Relaxed point defects in TiN3Li5 (C2/m)

Each is one defect in a periodic cell, named by the atoms that it adds and removes. Nearby atoms may have rearranged, and its site needn't be the most stable one. Unless it was free, the lattice is the bulk crystal's, which may come from another functional.

C in place of one N atom (CLi50N29Ti10, charge +1), loosely relaxed in r2SCAN:
90
Lattice="-7.8308 0 5.8221 0 10.192 0 -7.0423 5.096 -5.5269" pbc="T T T"
Li -7.954 8.34 -4.76
Li -7.952 12.043 -4.76
C -6.168 5.091 -4.335
N -8.98 6.67 -4.082
N -5.996 8.616 -4.128
N -5.999 11.768 -4.128
N -8.975 13.716 -4.079
Li -7.162 10.193 -3.383
Li -6.981 6.861 -3.259
Li -9.912 8.464 -3.274
Li -9.909 11.917 -3.274
Li -6.984 13.524 -3.257
Li -3.084 3.364 -2.143
Li -3.08 6.831 -2.143
Li -6.044 8.464 -2.07
Li -2.86 10.192 -2.075
Li -6.045 11.922 -2.069
Li -5.825 5.096 -2.01
Li -9.044 6.848 -2.017
Li -8.805 10.19 -1.954
Li -9.05 13.533 -2.017
Li -11.767 5.094 -1.906
N -7.002 3.523 -1.261
N -6.999 6.669 -1.264
N -4.018 8.623 -1.325
N -4.021 11.764 -1.326
N -9.966 8.623 -1.216
N -9.967 11.759 -1.215
N -3.842 5.099 -1.135
N -6.817 10.194 -1.073
N -9.805 5.094 -1.047
N -12.773 10.194 -0.954
Li -2.073 1.875 -0.745
Li -5.031 3.243 -0.656
Ti -1.876 5.092 -0.74
Li -5.032 6.95 -0.657
Li -2.071 8.318 -0.74
Ti -4.847 10.194 -0.675
Ti -7.837 5.106 -0.627
Li -10.955 6.944 -0.581
Li -8.005 8.349 -0.592
Ti -10.795 10.19 -0.567
Li -8.005 12.03 -0.591
Li -10.961 13.432 -0.577
Ti -1.175 10.194 0.736
Li -3.901 1.855 0.842
Li -3.901 8.339 0.844
Li -6.873 3.251 0.897
Ti -4.07 5.095 0.859
Li -6.874 6.937 0.896
Ti -7.043 10.19 0.925
Ti -10.008 5.102 0.955
Li -12.73 6.988 0.979
Li -9.844 8.353 0.965
Ti -12.995 10.19 1.035
Li -9.839 12.031 0.967
Li -12.73 13.402 0.985
N -2.1 5.095 1.257
N -5.068 10.19 1.324
N -8.05 5.092 1.363
N -11.034 10.191 1.429
N -4.906 3.529 1.507
N -4.906 6.663 1.508
N -10.833 3.528 1.618
N -10.838 6.665 1.624
N -7.876 8.622 1.569
N -7.878 11.758 1.568
Li -6.066 5.094 2.244
Li -3.084 10.194 2.235
Li -5.837 1.751 2.295
Li -5.838 8.438 2.296
Li -9.032 10.19 2.33
Li -8.819 3.369 2.363
Li -11.977 5.097 2.394
Li -8.817 6.82 2.362
Li -11.794 8.468 2.457
Li -11.79 11.916 2.456
Li -7.962 1.764 3.603
Li -4.967 3.366 3.558
Li -4.966 6.824 3.556
Li -7.966 8.425 3.604
Li -7.715 5.095 3.682
N -5.9 1.577 4.353
N -8.872 3.529 4.423
N -8.873 6.662 4.425
N -5.899 8.615 4.355
N -8.736 10.192 4.577
Ti -6.768 10.194 4.933
Li -6.93 3.243 5.04
Li -6.929 6.949 5.039

C in place of one N atom (CLi50N29Ti10, atomic moments summing to 0.5 μB), loosely relaxed in r2SCAN:
90
Lattice="-7.8308 0 5.8221 0 10.192 0 -7.0423 5.096 -5.5269" pbc="T T T"
Li -7.955 8.334 -4.752
Li -7.952 12.05 -4.755
C -6.154 5.094 -4.315
N -5.995 8.618 -4.136
N -5.995 11.766 -4.135
Li -7.153 10.192 -3.388
Li -6.986 6.84 -3.277
Li -9.913 8.451 -3.275
Li -9.909 11.932 -3.277
Li -6.99 13.543 -3.275
Li -3.077 3.36 -2.138
Li -3.073 6.833 -2.14
Li -6.047 8.453 -2.078
Li -2.87 10.191 -2.094
Li -6.043 11.931 -2.08
Li -5.836 5.096 -2.016
Li -9.045 6.835 -2.015
Li -8.813 10.191 -1.971
Li -9.048 13.549 -2.014
Li -11.763 5.095 -1.892
N -7 3.522 -1.257
N -7 6.668 -1.256
N -4.023 8.622 -1.334
N -4.024 11.761 -1.333
N -9.969 8.626 -1.218
N -9.968 11.757 -1.217
N -3.837 5.097 -1.132
N -6.823 10.192 -1.085
N -9.803 5.097 -1.032
N -12.774 10.193 -0.961
Li -2.067 1.862 -0.746
Li -5.033 3.253 -0.662
Ti -1.873 5.096 -0.734
Li -5.031 6.938 -0.665
Li -2.068 8.33 -0.743
Ti -4.853 10.192 -0.685
Ti -7.831 5.095 -0.624
Li -10.972 6.95 -0.555
Li -8.008 8.349 -0.604
Ti -10.803 10.192 -0.566
Li -8.005 12.033 -0.607
Li -10.975 13.432 -0.552
Ti -1.161 10.193 0.748
Li -3.897 1.852 0.832
Li -3.899 8.341 0.835
Li -6.87 3.247 0.895
Ti -4.064 5.096 0.861
Li -6.868 6.945 0.893
Ti -7.047 10.191 0.915
Ti -10.019 5.096 0.966
Li -12.763 6.942 1.003
Li -9.837 8.354 0.963
Ti -12.995 10.192 1.034
Li -9.833 12.03 0.961
Li -12.765 13.442 1.007
N -2.093 5.095 1.263
N -5.073 10.191 1.313
N -1.946 1.573 1.443
N -8.049 5.096 1.372
N -1.944 8.62 1.443
N -11.027 10.191 1.431
N -4.905 3.531 1.505
N -4.905 6.661 1.506
N -10.83 3.523 1.628
N -10.831 6.668 1.629
N -7.876 8.625 1.564
N -7.876 11.759 1.564
Li -6.066 5.096 2.247
Li -3.096 10.193 2.214
Li -5.841 1.739 2.306
Li -5.844 8.451 2.307
Li -9.024 10.192 2.337
Li -8.822 3.368 2.366
Li -11.959 5.097 2.415
Li -8.818 6.823 2.365
Li -11.795 8.453 2.438
Li -11.791 11.929 2.436
Li -7.951 1.764 3.607
Li -4.965 3.36 3.559
Li -4.961 6.832 3.556
Li -7.954 8.428 3.608
Li -7.713 5.095 3.687
N -5.9 1.572 4.354
N -8.872 3.531 4.428
N -8.872 6.66 4.429
N -5.899 8.618 4.352
N -8.741 10.193 4.57
Ti -6.764 10.191 4.944
Li -6.915 3.239 5.047
Li -6.912 6.952 5.044
